Relaxed structures: R-3c AlF3(10-14) on P41212 SiO2(100)

1 cell of AlF3(10-14) on 1 of SiO2(100), with [1-210] along [010]; the film is strained by +3.3% and −1.0% in the plane and −1.1% along its normal. The learned potential PET-MAD placed the film on the substrate, for up to three pairs of terminations. DFT then relaxed up to 6 Å on each side of the interface, with the rest of the substrate held and the rest of the film rigid, and the same atoms of each slab alone.

The interface (16 Al, 48 F, 32 O and 16 Si atoms), relaxed in r2SCAN+rVV10:
112
Lattice="4.9536 0 0 0 6.8552 0 0 0 53.76" pbc="T T F"
O 1.137 3.572 7.159
O 0.629 6.293 7.639
O 3.039 5.474 7.718
Si 1.492 4.84 7.922
Si 4.087 6.593 7.964
O 3.666 1.179 8.43
O 1.343 4.765 9.579
Si 3.437 1.758 9.955
O 1.906 2.177 10.151
O 4.392 3.012 10.239
Si 0.978 3.47 10.461
O 3.796 0.462 10.863
O 1.174 3.877 12.011
Si 3.989 0 12.406
O 0.569 6.405 12.616
O 3.046 5.591 12.744
Si 1.513 5.141 12.954
O 3.651 1.264 13.35
O 1.302 4.691 14.488
Si 3.441 1.714 14.883
O 1.908 2.164 15.093
O 4.385 2.978 15.221
Si 0.964 3.428 15.431
O 3.779 0.45 15.827
O 1.174 3.877 16.964
Si 3.989 0 17.36
O 0.569 6.405 17.57
O 3.046 5.591 17.698
Si 1.513 5.141 17.908
O 3.651 1.264 18.303
O 1.302 4.691 19.441
Si 3.441 1.714 19.837
O 1.908 2.164 20.047
O 4.385 2.978 20.175
Si 0.964 3.428 20.385
O 3.818 0.492 20.811
O 1.16 3.841 21.931
Si 4.065 6.758 22.287
O 3.169 5.422 22.416
O 0.683 6.406 22.443
Si 1.626 5.135 22.771
O 3.577 0.922 23.427
O 1.506 4.794 24.349
O 4.674 2.93 24.6
Si 3.663 1.69 24.84
Si 1.122 3.464 25.132
O 2.185 2.283 25.161
O 4.148 0.79 26.062
F 3.401 4.642 26.333
F 0.863 3.861 26.712
Al 4.33 0.865 27.762
F 3.831 2.599 27.845
Al 4.231 4.352 27.763
F 4.867 6.024 27.895
F 0.841 1.302 28.667
F 2.811 4.727 28.801
F 3.181 0.573 29.087
F 0.361 4.022 29.203
Al 1.796 1.003 30.192
F 2.289 2.707 30.221
Al 1.786 4.429 30.219
F 1.299 6.155 30.239
F 0.336 1.391 31.194
F 3.243 4.816 31.236
F 2.843 0.73 31.64
F 0.772 4.154 31.684
Al 4.273 1.121 32.682
F 3.786 2.835 32.684
Al 4.274 4.55 32.683
F 4.763 6.263 32.682
F 0.778 1.524 33.684
F 2.816 4.957 33.683
F 3.254 0.861 34.15
F 0.339 4.287 34.15
Al 1.797 1.264 35.151
F 2.287 2.976 35.15
Al 1.797 4.69 35.15
F 1.309 6.404 35.152
F 0.34 1.67 36.151
F 3.254 5.093 36.152
F 2.815 1 36.618
F 0.777 4.43 36.618
Al 4.273 1.403 37.618
F 3.786 3.118 37.62
Al 4.274 4.832 37.619
F 4.763 6.545 37.618
F 0.778 1.806 38.62
F 2.816 5.239 38.619
F 3.254 1.144 39.086
F 0.339 4.569 39.086
Al 1.797 1.546 40.087
F 2.287 3.259 40.087
Al 1.797 4.972 40.087
F 1.309 6.687 40.089
F 0.327 1.941 41.069
F 3.251 5.383 41.098
F 2.789 1.304 41.586
F 0.797 4.711 41.577
Al 4.265 1.686 42.548
F 3.776 3.401 42.523
F 4.779 6.835 42.524
Al 4.288 5.112 42.562
F 0.722 2.15 43.535
F 2.904 5.568 43.606
F 3.321 1.423 44.075
F 0.311 4.845 44.072
F 1.343 0.11 44.802
F 2.345 3.542 44.812
Al 1.787 1.839 44.924
Al 1.801 5.236 44.967
F 1.156 2.006 46.441
F 1.998 5.309 46.591

The strained slab of R-3c AlF3(10-14) alone (16 Al and 48 F atoms), relaxed in r2SCAN+rVV10:
64
Lattice="4.9536 0 0 0 6.8552 0 0 0 33.6" pbc="T T F"
F 3.724 0.679 6.67
F 4.809 4.112 6.665
Al 4.257 0.856 8.206
Al 4.285 4.284 8.205
F 3.767 2.571 8.351
F 4.779 5.999 8.351
F 0.827 1.268 9.054
F 2.762 4.696 9.054
F 3.184 0.537 9.585
F 0.406 3.965 9.582
Al 1.777 0.993 10.587
F 2.292 2.701 10.62
Al 1.812 4.421 10.587
F 1.295 6.128 10.62
F 0.311 1.386 11.565
F 3.277 4.813 11.566
F 2.804 0.728 12.061
F 0.784 4.156 12.06
Al 4.271 1.121 13.055
F 3.784 2.835 13.057
Al 4.271 4.55 13.056
F 4.761 6.263 13.055
F 0.775 1.524 14.057
F 2.814 4.957 14.056
F 3.251 0.861 14.523
F 0.336 4.287 14.523
Al 1.794 1.264 15.524
F 2.284 2.976 15.523
Al 1.794 4.69 15.523
F 1.307 6.404 15.525
F 0.337 1.67 16.524
F 3.252 5.093 16.525
F 2.813 1 16.991
F 0.774 4.43 16.991
Al 4.271 1.403 17.991
F 3.784 3.118 17.993
Al 4.271 4.832 17.992
F 4.761 6.545 17.991
F 0.775 1.806 18.993
F 2.814 5.239 18.993
F 3.251 1.144 19.459
F 0.336 4.569 19.459
Al 1.794 1.546 20.46
F 2.284 3.259 20.46
Al 1.794 4.972 20.46
F 1.307 6.687 20.462
F 0.324 1.941 21.442
F 3.248 5.383 21.471
F 2.787 1.304 21.959
F 0.795 4.711 21.95
Al 4.263 1.686 22.921
F 3.774 3.401 22.896
Al 4.285 5.112 22.935
F 4.776 6.835 22.897
F 0.72 2.15 23.908
F 2.902 5.568 23.98
F 3.318 1.423 24.449
F 0.308 4.845 24.445
F 1.341 0.11 25.175
F 2.342 3.542 25.185
Al 1.784 1.839 25.297
Al 1.798 5.236 25.34
F 1.153 2.006 26.814
F 1.996 5.309 26.964

The interface (16 Al, 48 F, 32 O and 16 Si atoms), relaxed in r2SCAN+rVV10:
112
Lattice="4.9536 0 0 0 6.8552 0 0 0 53.76" pbc="T T F"
O 1.137 3.572 7.119
O 0.629 6.293 7.599
O 3.039 5.474 7.678
Si 1.492 4.84 7.882
Si 4.087 6.593 7.924
O 3.666 1.179 8.39
O 1.343 4.765 9.539
Si 3.437 1.758 9.915
O 1.906 2.177 10.111
O 4.392 3.012 10.198
Si 0.978 3.47 10.421
O 3.796 0.462 10.823
O 1.174 3.877 11.971
Si 3.989 0 12.366
O 0.569 6.405 12.576
O 3.046 5.591 12.704
Si 1.513 5.141 12.914
O 3.651 1.264 13.31
O 1.302 4.691 14.448
Si 3.441 1.714 14.843
O 1.908 2.164 15.053
O 4.385 2.978 15.181
Si 0.964 3.428 15.391
O 3.779 0.45 15.787
O 1.174 3.877 16.924
Si 3.989 0 17.32
O 0.569 6.405 17.53
O 3.046 5.591 17.658
Si 1.513 5.141 17.868
O 3.651 1.264 18.263
O 1.302 4.691 19.401
Si 3.441 1.714 19.797
O 1.908 2.164 20.007
O 4.385 2.978 20.135
Si 0.964 3.428 20.345
O 3.749 0.508 20.811
O 1.238 3.83 21.881
O 0.754 6.399 22.168
Si 4.144 6.788 22.26
O 3.206 5.496 22.537
Si 1.635 5.165 22.697
O 3.981 0.972 23.466
O 1.219 4.892 24.245
O 2.981 3.041 24.539
Si 3.968 1.794 24.847
O 0.496 2.407 25.139
Si 1.576 3.572 25.072
O 3.464 0.961 26.109
F 1.901 4.024 26.602
F 4.392 4.796 26.604
Al 3.377 0.966 27.827
F 3.764 2.721 27.925
Al 3.328 4.466 27.864
F 2.733 6.163 27.932
F 4.8 0.6 28.799
F 1.942 4.066 28.96
F 2.199 1.323 29.146
F 4.419 4.76 29.276
Al 0.85 0.924 30.297
F 0.358 2.632 30.317
Al 0.86 4.356 30.333
F 1.345 6.079 30.353
F 4.354 0.549 31.318
F 2.291 3.966 31.372
F 1.911 1.211 31.738
F 4.772 4.627 31.782
Al 3.333 0.817 32.8
F 3.823 2.531 32.8
Al 3.333 4.243 32.801
F 2.845 5.958 32.802
F 4.79 0.414 33.802
F 1.875 3.837 33.801
F 2.313 1.077 34.268
F 4.351 4.507 34.268
Al 0.856 0.674 35.269
F 0.368 2.389 35.27
Al 0.856 4.104 35.268
F 1.346 5.817 35.268
F 4.352 0.268 36.27
F 2.314 3.7 36.27
F 1.875 0.938 36.736
F 4.79 4.363 36.736
Al 3.333 0.535 37.737
F 3.823 2.248 37.737
Al 3.333 3.961 37.737
F 2.845 5.676 37.738
F 4.79 0.132 38.738
F 1.875 3.554 38.738
F 2.313 0.794 39.204
F 4.351 4.224 39.204
Al 0.856 0.392 40.206
F 0.368 2.107 40.207
Al 0.856 3.821 40.205
F 1.346 5.535 40.205
F 4.34 0.001 41.204
F 2.321 3.43 41.214
F 1.851 0.662 41.702
F 4.809 4.094 41.696
Al 3.319 0.275 42.678
F 3.841 1.982 42.654
Al 3.349 3.699 42.683
F 2.835 5.409 42.652
F 1.945 3.235 43.69
F 4.735 6.676 43.669
F 2.368 0.536 44.214
F 4.31 3.969 44.212
F 1.375 5.275 44.916
F 0.381 1.845 44.953
Al 0.836 0.121 45.06
Al 0.879 3.565 45.071
F 1.381 3.424 46.631
F 0.2 6.768 46.564

The strained slab of R-3c AlF3(10-14) alone (16 Al and 48 F atoms), relaxed in r2SCAN+rVV10:
64
Lattice="4.9536 0 0 0 6.8552 0 0 0 33.6" pbc="T T F"
F 2.782 1.257 6.712
F 3.873 4.683 6.705
Al 3.321 1.081 8.246
Al 3.349 4.508 8.245
F 3.843 2.794 8.388
F 2.83 6.221 8.392
F 4.846 0.669 9.094
F 1.827 4.096 9.095
F 2.249 1.4 9.625
F 4.425 4.826 9.622
Al 0.841 0.943 10.627
Al 0.877 4.37 10.627
F 0.359 2.663 10.66
F 1.357 6.091 10.659
F 4.329 0.55 11.605
F 2.342 3.977 11.605
F 1.868 1.208 12.101
F 4.803 4.636 12.1
Al 3.336 0.815 13.095
F 3.826 2.528 13.095
Al 3.336 4.241 13.096
F 2.849 5.955 13.097
F 4.794 0.411 14.097
F 1.879 3.834 14.096
F 2.316 1.074 14.562
F 4.355 4.504 14.562
Al 0.859 0.672 15.564
F 0.372 2.387 15.565
Al 0.859 4.101 15.563
F 1.349 5.815 15.563
F 4.356 0.265 16.564
F 2.317 3.698 16.565
F 1.878 0.935 17.03
F 4.793 4.361 17.03
Al 3.336 0.532 18.031
F 3.826 2.246 18.031
Al 3.336 3.958 18.032
F 2.849 5.673 18.033
F 4.794 0.129 19.033
F 1.879 3.552 19.032
F 2.316 0.792 19.499
F 4.355 4.222 19.499
Al 0.859 0.39 20.5
F 0.372 2.104 20.501
Al 0.859 3.819 20.499
F 1.349 5.532 20.499
F 2.324 3.427 21.508
F 4.343 6.854 21.498
F 1.855 0.66 21.997
F 4.812 4.091 21.991
F 3.845 1.979 22.948
F 2.838 5.406 22.946
Al 3.322 0.272 22.972
Al 3.353 3.696 22.977
F 1.949 3.233 23.985
F 4.739 6.674 23.964
F 2.371 0.534 24.509
F 4.313 3.966 24.507
F 0.384 1.842 25.248
F 1.378 5.272 25.211
Al 0.839 0.119 25.355
Al 0.882 3.562 25.366
F 1.384 3.422 26.925
F 0.203 6.765 26.858

The interface (16 Al, 48 F, 32 O and 16 Si atoms), relaxed in r2SCAN+rVV10:
112
Lattice="4.9536 0 0 0 6.8552 0 0 0 56" pbc="T T F"
O 3.676 0.324 7.337
Si 3.956 0.175 8.814
O 0.573 6.581 9.283
O 3.128 5.717 9.596
O 3.649 1.395 9.884
Si 1.604 5.606 9.889
O 1.16 4.533 10.937
Si 3.381 1.703 11.422
O 1.815 2.079 11.656
O 4.274 2.967 11.902
Si 0.876 3.332 12.013
O 3.744 0.414 12.336
O 1.174 3.877 13.487
Si 3.989 0 13.882
O 0.569 6.405 14.092
O 3.046 5.591 14.22
Si 1.513 5.141 14.43
O 3.651 1.264 14.826
O 1.302 4.691 15.964
Si 3.441 1.714 16.359
O 1.908 2.164 16.569
O 4.385 2.978 16.697
Si 0.964 3.428 16.907
O 3.779 0.45 17.303
O 1.174 3.877 18.44
Si 3.989 0 18.836
O 0.569 6.405 19.046
O 3.046 5.591 19.174
Si 1.513 5.141 19.384
O 3.651 1.264 19.779
O 1.302 4.691 20.917
Si 3.441 1.714 21.313
O 1.908 2.164 21.523
O 4.385 2.978 21.651
Si 0.964 3.428 21.861
O 3.746 0.441 22.255
O 1.218 3.868 23.392
Si 4.035 6.841 23.771
O 0.627 6.406 23.869
O 3.087 5.594 24.179
Si 1.534 5.153 24.317
O 3.804 1.248 24.749
O 1.186 4.77 25.843
Si 3.419 1.766 26.215
O 1.901 2.272 26.208
O 4.383 2.962 26.7
Si 0.971 3.467 26.769
F 3.511 0.564 27.239
O 1.35 3.837 28.278
F 0.94 0.41 28.388
Al 1.227 3.913 29.944
Al 1.3 0.472 29.981
F 1.791 5.612 30.107
F 0.786 2.179 30.174
F 2.818 0.882 30.817
F 4.702 4.33 30.836
F 0.196 0.137 31.341
F 2.372 3.591 31.288
Al 3.748 4.035 32.344
Al 3.742 0.604 32.351
F 4.24 2.316 32.387
F 3.241 5.745 32.389
F 2.264 0.998 33.322
F 0.261 4.426 33.33
F 4.758 0.336 33.82
F 2.717 3.762 33.804
Al 1.266 0.732 34.811
F 0.779 2.447 34.813
Al 1.266 4.162 34.812
F 1.756 5.874 34.811
F 2.724 1.136 35.813
F 4.763 4.568 35.812
F 0.246 0.473 36.278
F 2.285 3.898 36.278
Al 3.743 0.875 37.28
F 4.233 2.588 37.279
Al 3.743 4.301 37.279
F 3.256 6.016 37.281
F 2.286 1.282 38.28
F 0.247 4.705 38.281
F 4.762 0.612 38.747
F 2.723 4.042 38.747
Al 1.266 1.015 39.747
F 0.779 2.729 39.749
Al 1.266 4.444 39.748
F 1.756 6.157 39.747
F 2.724 1.418 40.749
F 4.763 4.851 40.748
F 0.246 0.755 41.215
F 2.285 4.181 41.215
Al 3.743 1.158 42.216
F 4.233 2.87 42.215
Al 3.743 4.584 42.215
F 3.256 6.298 42.217
F 2.273 1.549 43.215
F 0.254 4.975 43.224
F 4.738 0.887 43.713
F 2.742 4.311 43.707
Al 1.252 1.275 44.688
F 0.768 2.996 44.662
Al 1.283 4.706 44.694
F 1.775 6.423 44.664
F 2.669 1.729 45.68
F 4.832 5.17 45.701
F 0.301 1.014 46.225
F 2.243 4.436 46.223
F 4.262 3.13 46.927
F 3.268 6.56 46.964
Al 3.723 1.429 47.071
Al 3.766 4.84 47.082
F 3.087 1.637 48.574
F 4.268 4.981 48.642
